Relaxed structures: YB2C

Films of YB2C with (010) faces were cut to different thicknesses. Each has the bulk's composition, and bare surfaces. The in-plane lattice was held at the bulk's, and all atoms relaxed.

YB2C (Pbam), relaxed in PBEsol:
{"group": "Pbam", "cell": {"a": 6.693, "b": 6.817, "c": 3.683}, "sites": [["B", "4h", 0.0967, 0.9058, 0.5], ["B", "4h", 0.1516, 0.4672, 0.5], ["C", "4h", 0.0419, 0.678, 0.5], ["Y", "4g", 0.1874, 0.1924, 0]]}

The (010) surface of YB2C (Pbam), 3.4 Å film, relaxed in r2SCAN:
8
Lattice="3.7412 0 0 0 6.7282 0 0 0 15.6234" pbc="T T F"
Y 0 1.904 6.729
C 1.871 0.287 6.978
B 1.871 5.543 7.216
B 1.871 3.936 7.262
B 1.871 1.186 8.407
B 1.871 2.792 8.362
C 1.871 6.441 8.645
Y 0 4.824 8.894

The (010) surface of YB2C (Pbam), 3.4 Å film, relaxed in PBEsol:
8
Lattice="3.6829 0 0 0 6.6933 0 0 0 15.6234" pbc="T T F"
Y 0 1.968 6.728
C 1.841 0.3 7.035
B 1.841 3.895 7.227
B 1.841 5.498 7.228
B 1.841 1.196 8.395
B 1.841 2.798 8.397
C 1.841 6.393 8.588
Y 0 4.726 8.895

The (010) surface of YB2C (Pbam), 6.8 Å film, relaxed in r2SCAN:
16
Lattice="3.7412 0 0 0 6.7282 0 0 0 19.0318" pbc="T T F"
Y 0 1.804 6.544
B 1.871 5.383 6.619
C 1.871 0.082 6.861
B 1.871 3.819 6.854
B 1.871 0.919 8.24
B 1.871 2.762 8.212
Y 0 5.25 8.625
C 1.871 0.166 9.535
C 1.871 3.53 9.497
Y 0 1.885 10.407
B 1.871 4.283 10.791
B 1.871 6.126 10.82
B 1.871 0.455 12.177
C 1.871 3.446 12.171
B 1.871 2.019 12.413
Y 0 5.168 12.488

The (010) surface of YB2C (Pbam), 6.8 Å film, relaxed in PBEsol:
16
Lattice="3.6829 0 0 0 6.6933 0 0 0 19.0318" pbc="T T F"
Y 0 1.785 6.574
B 1.841 5.352 6.635
C 1.841 0.085 6.884
B 1.841 3.79 6.879
B 1.841 2.727 8.218
B 1.841 0.921 8.253
Y 0 5.244 8.639
C 1.841 3.522 9.481
C 1.841 0.175 9.551
Y 0 1.897 10.393
B 1.841 4.268 10.778
B 1.841 6.074 10.814
C 1.841 3.432 12.147
B 1.841 0.444 12.152
B 1.841 2.005 12.397
Y 0 5.132 12.458

The (010) surface of YB2C (Pbam), 10.2 Å film, relaxed in r2SCAN:
24
Lattice="3.7412 0 0 0 6.7282 0 0 0 22.4402" pbc="T T F"
Y 0 1.823 6.407
C 1.871 0.155 6.546
B 1.871 5.398 6.668
B 1.871 3.84 7.09
B 1.871 0.789 8.014
B 1.871 2.684 8.369
Y 0 4.764 8.773
C 1.871 6.57 9.189
Y 0 1.304 9.947
C 1.871 3.107 9.967
B 1.871 6.047 10.565
B 1.871 4.346 10.952
B 1.871 2.382 11.488
B 1.871 0.681 11.876
C 1.871 3.622 12.473
Y 0 5.425 12.493
C 1.871 0.158 13.251
Y 0 1.964 13.667
B 1.871 4.045 14.072
B 1.871 5.939 14.427
B 1.871 2.888 15.35
B 1.871 1.33 15.772
C 1.871 6.574 15.894
Y 0 4.906 16.033

The (010) surface of YB2C (Pbam), 10.2 Å film, relaxed in PBEsol:
24
Lattice="3.6829 0 0 0 6.6933 0 0 0 22.4402" pbc="T T F"
Y 0 1.829 6.439
C 1.841 0.182 6.558
B 1.841 5.389 6.697
B 1.841 3.827 7.119
B 1.841 0.809 8.028
B 1.841 2.663 8.386
Y 0 4.731 8.818
C 1.841 6.53 9.191
Y 0 1.296 9.948
C 1.841 3.09 9.967
B 1.841 6.025 10.579
B 1.841 4.322 10.96
B 1.841 2.371 11.48
B 1.841 0.668 11.861
C 1.841 3.603 12.474
Y 0 5.397 12.492
C 1.841 0.164 13.25
Y 0 1.963 13.622
B 1.841 4.03 14.054
B 1.841 5.885 14.412
B 1.841 2.866 15.321
B 1.841 1.304 15.743
C 1.841 6.512 15.882
Y 0 4.864 16.001

The (010) surface of YB2C (Pbam), 13.6 Å film, relaxed in r2SCAN:
32
Lattice="3.7412 0 0 0 6.7282 0 0 0 25.8486" pbc="T T F"
Y 0 1.849 6.378
C 1.871 0.172 6.529
B 1.871 5.417 6.62
B 1.871 3.862 7.037
B 1.871 0.782 8
B 1.871 2.741 8.333
Y 0 4.849 8.727
C 1.871 6.596 9.206
Y 0 1.368 9.908
C 1.871 3.168 9.917
B 1.871 6.172 10.641
B 1.871 4.425 10.914
B 1.871 2.423 11.421
B 1.871 0.735 11.925
C 1.871 3.724 12.371
Y 0 5.544 12.509
Y 0 2.18 13.34
C 1.871 0.36 13.477
B 1.871 4.1 13.924
B 1.871 5.787 14.428
B 1.871 1.06 14.935
B 1.871 2.808 15.208
Y 0 4.732 15.94
C 1.871 6.532 15.931
C 1.871 3.232 16.643
Y 0 1.485 17.122
B 1.871 6.105 17.516
B 1.871 4.146 17.848
B 1.871 0.498 18.812
B 1.871 2.053 19.229
C 1.871 3.536 19.32
Y 0 5.213 19.471

The (010) surface of YB2C (Pbam), 13.6 Å film, relaxed in PBEsol:
32
Lattice="3.6829 0 0 0 6.6933 0 0 0 25.8486" pbc="T T F"
Y 0 1.846 6.417
C 1.841 0.194 6.553
B 1.841 5.402 6.659
B 1.841 3.843 7.076
B 1.841 0.811 8.023
B 1.841 2.705 8.355
Y 0 4.805 8.78
C 1.841 6.564 9.216
Y 0 1.353 9.922
C 1.841 3.144 9.925
B 1.841 6.137 10.649
B 1.841 4.395 10.92
B 1.841 2.408 11.423
B 1.841 0.727 11.924
C 1.841 3.701 12.381
Y 0 5.51 12.513
Y 0 2.163 13.336
C 1.841 0.354 13.468
B 1.841 4.074 13.924
B 1.841 5.755 14.426
B 1.841 1.049 14.928
B 1.841 2.79 15.2
Y 0 4.7 15.927
C 1.841 6.491 15.924
C 1.841 3.217 16.633
Y 0 1.458 17.069
B 1.841 6.051 17.494
B 1.841 4.158 17.826
B 1.841 0.497 18.773
B 1.841 2.056 19.19
C 1.841 3.54 19.296
Y 0 5.193 19.432
